Relaxed structures: F-43m CdTe(111)B on P63/mmc MoTe2(0001)

4 cells of CdTe(111)B on 7 of MoTe2(0001), with [10-1] along [5-4-10]; the film is strained by +1.6% and +1.6% in the plane and −1.3% along its normal. The learned potential PET-MAD placed the film on the substrate, for up to three pairs of terminations. DFT then relaxed up to 6 Å on each side of the interface, with the rest of the substrate held and the rest of the film rigid, and the same atoms of each slab alone.

The strained slab of F-43m CdTe(111)B alone (24 Cd and 24 Te atoms), relaxed in r2SCAN+rVV10:
48
Lattice="-1.7729 9.2123 0 -7.0916 -6.1415 0 0 0 33.6" pbc="T T F"
Cd -6.844 2.069 6.98
Te -1.536 3.097 7.744
Te -5.141 0.094 7.987
Te -5.998 4.541 7.979
Te -2.326 7.723 7.969
Cd -3.302 -2.03 8.715
Cd -6.992 -4.945 8.972
Cd -7.811 -0.676 8.972
Cd -3.994 2.615 8.975
Te -3.309 -2.025 11.578
Te -6.857 -5.094 11.773
Te -7.744 -0.494 11.774
Te -4.193 2.581 11.776
Cd -5.97 -2.54 12.598
Cd -2.424 0.53 12.598
Cd -6.856 2.066 12.598
Cd -3.311 5.137 12.598
Te -5.97 -2.538 15.431
Te -2.424 0.532 15.431
Te -6.856 2.068 15.431
Te -3.31 5.139 15.431
Cd -5.083 0.019 16.317
Cd -1.538 3.089 16.317
Cd -5.97 4.625 16.317
Cd -2.424 7.696 16.317
Te -5.083 0.021 19.149
Te -1.538 3.091 19.149
Te -5.97 4.627 19.149
Te -2.424 7.697 19.149
Cd -6.856 -5.099 20.035
Cd -3.311 -2.028 20.035
Cd -7.743 -0.493 20.035
Cd -4.197 2.578 20.035
Te -6.856 -5.097 22.867
Te -3.31 -2.027 22.867
Te -7.743 -0.491 22.867
Te -4.197 2.58 22.867
Cd -3.309 5.139 23.727
Cd -5.965 -2.525 23.782
Cd -2.436 0.53 23.781
Cd -6.846 2.057 23.785
Te -5.894 -2.291 26.613
Te -2.685 0.488 26.613
Te -6.695 1.881 26.618
Cd -1.407 2.934 26.622
Cd -6.181 4.595 26.622
Te -3.316 5.146 26.586
Cd -2.362 7.904 26.624

The interface (24 Cd, 28 Mo and 80 Te atoms), relaxed in r2SCAN+rVV10:
132
Lattice="-1.7729 9.2123 0 -7.0916 -6.1415 0 0 0 64" pbc="T T F"
Te -7.097 -2.047 6.867
Te -3.551 -2.047 6.867
Te -5.324 1.024 6.867
Te -1.778 1.024 6.867
Te -7.097 4.094 6.867
Te -3.551 4.094 6.867
Te -1.778 7.165 6.867
Mo -7.099 -4.094 8.657
Mo -5.326 -1.023 8.657
Mo -1.78 -1.023 8.657
Mo -7.099 2.048 8.657
Mo -3.553 2.048 8.657
Mo -5.326 5.119 8.657
Mo -1.78 5.119 8.657
Te -7.098 -2.047 10.451
Te -3.552 -2.047 10.451
Te -5.325 1.023 10.451
Te -1.779 1.023 10.451
Te -7.098 4.094 10.451
Te -3.552 4.094 10.451
Te -1.779 7.165 10.451
Te -7.092 -4.094 13.929
Te -5.319 -1.024 13.929
Te -1.773 -1.024 13.929
Te -7.092 2.047 13.929
Te -3.546 2.047 13.929
Te -5.319 5.118 13.929
Te -1.773 5.118 13.929
Mo -7.092 -2.047 15.724
Mo -3.546 -2.047 15.724
Mo -5.319 1.024 15.724
Mo -1.773 1.024 15.724
Mo -7.092 4.094 15.724
Mo -3.546 4.094 15.724
Mo -1.773 7.165 15.724
Te -7.092 -4.094 17.519
Te -5.319 -1.024 17.519
Te -1.773 -1.024 17.519
Te -7.092 2.047 17.519
Te -3.546 2.047 17.519
Te -5.319 5.118 17.519
Te -1.773 5.118 17.519
Te -7.092 -2.047 21.048
Te -3.546 -2.047 21.048
Te -5.319 1.024 21.048
Te -1.773 1.024 21.048
Te -7.092 4.094 21.048
Te -3.546 4.094 21.048
Te -1.773 7.165 21.048
Mo -7.092 -4.094 22.844
Mo -5.319 -1.024 22.844
Mo -1.773 -1.024 22.844
Mo -7.092 2.047 22.844
Mo -3.546 2.047 22.844
Mo -5.319 5.118 22.844
Mo -1.773 5.118 22.844
Te -7.092 -2.047 24.639
Te -3.546 -2.047 24.639
Te -5.319 1.024 24.639
Te -1.773 1.024 24.639
Te -7.092 4.094 24.639
Te -3.546 4.094 24.639
Te -1.773 7.165 24.639
Te -7.092 -4.085 28.102
Te -5.309 -1.007 28.099
Te -1.766 -1.013 28.101
Te -7.087 2.062 28.095
Te -3.539 2.069 28.102
Te -5.317 5.133 28.1
Te -1.76 5.129 28.103
Mo -7.076 -2.04 29.896
Mo -3.54 -2.035 29.893
Mo -5.316 1.047 29.888
Mo -1.776 1.032 29.897
Mo -7.093 4.101 29.891
Mo -3.541 4.118 29.896
Mo -1.759 7.176 29.892
Te -7.096 -4.093 31.683
Te -5.303 -0.993 31.677
Te -1.76 -1.023 31.681
Te -7.085 2.062 31.693
Te -3.547 2.079 31.68
Te -5.33 5.134 31.681
Te -1.748 5.129 31.682
Te -6.238 -2.516 35.176
Te -2.591 0.656 35.178
Te -3.457 5.138 35.177
Cd -4.87 -0.411 36.326
Cd -1.735 3.145 36.301
Cd -5.956 5.265 36.348
Cd -3.23 7.634 36.341
Te -5.282 0.091 39.076
Te -1.727 3.149 39.122
Te -6.169 4.667 39.093
Te -2.593 7.753 39.086
Cd -7.067 -5.028 39.968
Cd -3.501 -1.971 39.979
Cd -7.933 -0.46 39.968
Cd -4.365 2.638 39.968
Te -7.042 -5.03 42.801
Te -3.496 -1.959 42.801
Te -7.928 -0.424 42.801
Te -4.383 2.647 42.801
Cd -6.155 -2.473 43.687
Cd -2.61 0.598 43.687
Cd -7.042 2.134 43.687
Cd -3.496 5.204 43.687
Te -6.155 -2.471 46.519
Te -2.61 0.6 46.519
Te -7.042 2.135 46.519
Te -3.496 5.206 46.519
Cd -5.269 0.086 47.405
Cd -1.723 3.157 47.405
Cd -6.155 4.693 47.405
Cd -2.61 7.763 47.405
Te -5.269 0.088 50.237
Te -1.723 3.159 50.237
Te -6.155 4.694 50.237
Te -2.61 7.765 50.237
Cd -7.042 -5.032 51.123
Cd -3.496 -1.961 51.123
Cd -7.928 -0.425 51.123
Cd -4.383 2.645 51.123
Te -7.733 -0.659 53.816
Te -7.037 -5.232 53.976
Te -3.293 -1.987 53.974
Cd -5.945 -2.706 54.055
Te -4.576 2.858 54.246
Cd -2.754 0.775 54.285
Cd -3.128 5.357 55.245
Cd -7.272 1.782 55.251
Te -2.006 7.045 57.174

The strained slab of F-43m CdTe(111)B alone (24 Cd and 24 Te atoms), relaxed in r2SCAN+rVV10:
48
Lattice="-1.7729 9.2123 0 -7.0916 -6.1415 0 0 0 35.84" pbc="T T F"
Te -6.226 -2.484 6.91
Te -2.587 0.677 6.912
Te -3.454 5.157 6.911
Cd -4.853 -0.393 8.091
Cd -1.725 3.165 8.056
Cd -5.949 5.299 8.099
Cd -3.243 7.649 8.094
Te -5.285 0.098 10.839
Te -6.167 4.675 10.842
Te -2.601 7.767 10.842
Te -1.729 3.159 10.879
Cd -7.063 -5.017 11.73
Cd -3.504 -1.965 11.745
Cd -7.941 -0.446 11.729
Cd -4.368 2.645 11.731
Te -7.044 -5.043 14.563
Te -3.498 -1.972 14.563
Te -7.931 -0.437 14.563
Te -4.385 2.634 14.563
Cd -6.158 -2.486 15.449
Cd -2.612 0.585 15.449
Cd -7.044 2.121 15.449
Cd -3.499 5.191 15.449
Te -6.158 -2.484 18.281
Te -2.612 0.587 18.281
Te -7.044 2.122 18.281
Te -3.498 5.193 18.281
Cd -5.271 0.073 19.167
Cd -1.726 3.144 19.167
Cd -6.158 4.68 19.167
Cd -2.612 7.75 19.167
Te -5.271 0.075 21.999
Te -1.726 3.146 21.999
Te -6.158 4.681 21.999
Te -2.612 7.752 21.999
Cd -7.044 -5.045 22.885
Cd -3.499 -1.974 22.885
Cd -7.931 -0.438 22.885
Cd -4.385 2.632 22.885
Te -7.736 -0.672 25.578
Te -7.04 -5.245 25.738
Te -3.295 -2 25.736
Cd -5.948 -2.719 25.817
Cd -2.756 0.762 26.047
Te -4.578 2.845 26.008
Cd -7.275 1.769 27.012
Cd -3.131 5.344 27.007
Te -2.009 7.032 28.936
